Relaxed structures: P63/mmc V2AlC(0001) on Pbcn V2C(010)

6 cells of V2AlC(0001) on 2 of V2C(010), with [1-100] along [001]; the film is strained by +4.3% and +0.2% in the plane and −1.4% along its normal. The learned potential PET-MAD placed the film on the substrate, for up to three pairs of terminations. DFT then relaxed up to 6 Å on each side of the interface, with the rest of the substrate held and the rest of the film rigid, and the same atoms of each slab alone.

The interface (12 Al, 32 C and 64 V atoms), relaxed in r2SCAN+rVV10:
108
Lattice="0 4.997 0 -9.0074 0 0 0 0 40.32" pbc="T T F"
C -9.006 1.245 7.427
C -4.503 1.245 7.427
V -5.625 2.794 7.555
V -1.122 2.794 7.555
V -7.887 4.696 7.556
V -3.383 4.696 7.556
V -5.729 0.342 8.768
V -1.226 0.342 8.768
V -7.78 2.15 8.767
V -3.277 2.15 8.767
C -9.006 3.744 8.849
C -4.503 3.744 8.849
C -6.756 1.246 10.28
C -2.252 1.246 10.28
V -5.59 2.862 10.323
V -1.086 2.862 10.323
V -7.922 4.627 10.325
V -3.418 4.627 10.325
V -5.603 0.373 11.661
V -1.1 0.373 11.661
V -7.909 2.122 11.659
V -3.405 2.122 11.659
C -6.756 3.745 11.705
C -2.252 3.745 11.705
C -4.504 1.249 13.126
C 0 1.249 13.126
V -5.666 2.877 13.174
V -1.162 2.877 13.174
V -7.845 4.618 13.174
V -3.341 4.618 13.174
V -5.666 0.379 14.515
V -1.162 0.379 14.515
V -7.845 2.12 14.515
V -3.341 2.12 14.515
C -4.504 3.748 14.563
C 0 3.748 14.563
C -2.25 1.246 15.968
C -6.76 1.253 15.992
V -1.084 2.869 16.037
V -3.408 4.611 16.035
V -5.608 2.899 16.051
V -7.925 4.616 16.062
V -1.082 0.367 17.336
V -3.398 2.133 17.335
V -5.607 0.401 17.376
V -7.907 2.117 17.386
C -2.233 3.737 17.435
C -6.785 3.776 17.481
C -0.021 1.172 18.795
C -4.459 1.35 18.806
V -1.124 2.884 18.933
V -5.648 2.955 18.941
V -3.354 4.661 18.876
V -7.884 4.477 19.106
V -1.291 0.328 20.056
V -5.6 0.473 20.105
V -7.855 1.944 20.145
V -3.324 2.22 20.189
C -4.456 3.863 20.351
C -0.092 3.651 20.621
V -3.486 0.18 21.883
V -1.556 2.794 21.86
V -5.108 2.824 21.996
V -0.246 0.261 22.149
V -6.503 0.376 22.273
V -7.908 2.9 22.28
C -3.402 1.985 22.827
C -1.879 4.463 23.053
C -4.931 4.473 23.184
C -6.421 1.995 23.334
C -0.368 1.979 23.268
C -7.894 4.502 23.401
V -3.362 3.605 24.125
V -4.797 1.171 24.23
V -1.971 1.172 24.158
V -0.479 3.662 24.341
V -7.927 1.182 24.401
V -6.339 3.656 24.372
Al -6.4 0.351 26.43
Al -3.398 0.351 26.43
Al -0.395 0.351 26.43
Al -7.901 2.85 26.43
Al -4.899 2.85 26.43
Al -1.897 2.85 26.43
V -7.902 1.171 28.564
V -4.899 1.171 28.564
V -1.897 1.171 28.564
V -6.401 3.67 28.564
V -3.398 3.67 28.564
V -0.396 3.67 28.564
C -6.4 1.999 29.666
C -3.398 1.999 29.666
C -0.395 1.999 29.666
C -7.901 4.498 29.666
C -4.899 4.498 29.666
C -1.896 4.498 29.666
V -6.4 0.327 30.764
V -3.397 0.327 30.764
V -0.395 0.327 30.764
V -7.901 2.825 30.764
V -4.898 2.825 30.764
V -1.896 2.825 30.764
Al -7.898 1.15 32.947
Al -4.896 1.15 32.947
Al -1.893 1.15 32.947
Al -6.397 3.649 32.947
Al -3.395 3.649 32.947
Al -0.392 3.649 32.947

The strained slab of P63/mmc V2AlC(0001) alone (12 Al, 12 C and 24 V atoms), relaxed in r2SCAN+rVV10:
48
Lattice="0 4.997 0 -9.0074 0 0 0 0 24" pbc="T T F"
V -6.409 0.297 6.594
V -3.407 0.297 6.594
V -0.405 0.297 6.594
V -7.911 2.796 6.594
V -4.908 2.796 6.594
V -1.906 2.796 6.594
C -6.409 1.977 7.597
C -3.407 1.977 7.597
C -0.404 1.977 7.597
C -7.91 4.476 7.597
C -4.908 4.476 7.597
C -1.906 4.476 7.597
V -7.91 1.15 8.728
V -4.908 1.15 8.728
V -1.905 1.15 8.728
V -6.409 3.649 8.728
V -3.406 3.649 8.728
V -0.404 3.649 8.728
Al -6.409 0.339 10.876
Al -3.406 0.339 10.876
Al -0.404 0.339 10.876
Al -7.91 2.837 10.876
Al -4.907 2.837 10.876
Al -1.905 2.837 10.876
V -7.91 1.158 13.01
V -4.908 1.158 13.01
V -1.905 1.158 13.01
V -6.409 3.657 13.01
V -3.406 3.657 13.01
V -0.404 3.657 13.01
C -6.408 1.987 14.112
C -3.406 1.987 14.112
C -0.403 1.987 14.112
C -7.91 4.485 14.112
C -4.907 4.485 14.112
C -1.905 4.485 14.112
V -6.408 0.314 15.209
V -3.406 0.314 15.209
V -0.403 0.314 15.209
V -7.909 2.812 15.209
V -4.907 2.812 15.209
V -1.904 2.812 15.209
Al -7.907 1.137 17.392
Al -4.904 1.137 17.392
Al -1.901 1.137 17.392
Al -6.405 3.636 17.392
Al -3.403 3.636 17.392
Al -0.4 3.636 17.392

The interface (12 Al, 32 C and 64 V atoms), relaxed in r2SCAN+rVV10:
108
Lattice="0 4.997 0 -9.0074 0 0 0 0 40.32" pbc="T T F"
C -4.504 3.747 7.393
C 0 3.747 7.393
V -5.454 0.379 7.58
V -0.95 0.379 7.58
V -8.081 2.102 7.59
V -3.578 2.102 7.59
C -6.757 1.245 8.818
C -2.253 1.245 8.818
V -5.616 2.885 8.882
V -1.113 2.885 8.882
V -7.896 4.599 8.881
V -3.392 4.599 8.881
V -5.616 0.372 10.26
V -1.113 0.372 10.26
V -7.896 2.123 10.261
V -3.392 2.123 10.261
C -6.757 3.746 10.319
C -2.253 3.746 10.319
C -9.006 1.248 11.716
C -4.503 1.248 11.716
V -5.649 2.872 11.771
V -1.145 2.872 11.771
V -7.861 4.622 11.773
V -3.357 4.622 11.773
V -5.666 0.379 13.106
V -1.162 0.379 13.106
V -7.845 2.12 13.106
V -3.341 2.12 13.106
C -4.504 3.748 13.154
C 0 3.748 13.154
C -6.756 1.249 14.586
C -2.252 1.249 14.586
V -5.593 2.877 14.634
V -1.09 2.877 14.634
V -7.918 4.618 14.634
V -3.414 4.618 14.634
V -5.598 0.378 15.967
V -1.082 0.375 15.972
V -7.912 2.109 16.009
V -3.405 2.136 15.953
C -6.771 3.75 16.019
C -2.237 3.752 16.009
C -4.506 1.278 17.422
C 0 1.227 17.474
V -5.639 2.905 17.462
V -1.149 2.855 17.473
V -7.885 4.591 17.489
V -3.299 4.696 17.456
V -5.673 0.419 18.84
V -3.34 2.167 18.812
C -4.437 3.833 18.774
V -1.159 0.414 18.897
C -0.039 3.731 18.862
V -7.983 1.969 19.134
V -5.63 2.866 20.026
V -7.637 4.398 20.108
V -1.292 2.95 20.169
V -3.491 4.704 20.279
C -2.39 1.334 20.375
C -6.714 1.178 20.618
V -5.291 0.33 21.872
V -3.369 2.7 21.897
V -1.765 0.362 22.037
V -6.623 2.77 22.148
V -7.988 0.425 22.22
V -0.385 2.907 22.288
C -3.46 4.508 22.842
C -4.991 1.985 23.068
C -1.938 2.007 23.215
C -6.51 4.502 23.25
C -0.442 4.526 23.341
C -7.994 2.021 23.384
V -3.506 1.129 24.146
V -4.903 3.692 24.156
V -6.406 1.179 24.337
V -2.065 3.702 24.256
V -0.514 1.184 24.381
V -7.943 3.711 24.396
Al -7.973 0.378 26.433
Al -4.971 0.378 26.433
Al -1.968 0.378 26.433
Al -6.472 2.876 26.433
Al -3.47 2.876 26.433
Al -0.467 2.876 26.433
V -6.473 1.198 28.567
V -3.47 1.198 28.567
V -0.468 1.198 28.567
V -7.974 3.696 28.567
V -4.971 3.696 28.567
V -1.969 3.696 28.567
C -7.973 2.026 29.669
C -4.971 2.026 29.669
C -1.968 2.026 29.669
C -6.472 4.524 29.669
C -3.47 4.524 29.669
C -0.467 4.524 29.669
V -7.973 0.353 30.766
V -4.97 0.353 30.766
V -1.968 0.353 30.766
V -6.472 2.852 30.766
V -3.469 2.852 30.766
V -0.467 2.852 30.766
Al -6.469 1.177 32.949
Al -3.466 1.177 32.949
Al -0.464 1.177 32.949
Al -7.97 3.675 32.949
Al -4.968 3.675 32.949
Al -1.965 3.675 32.949
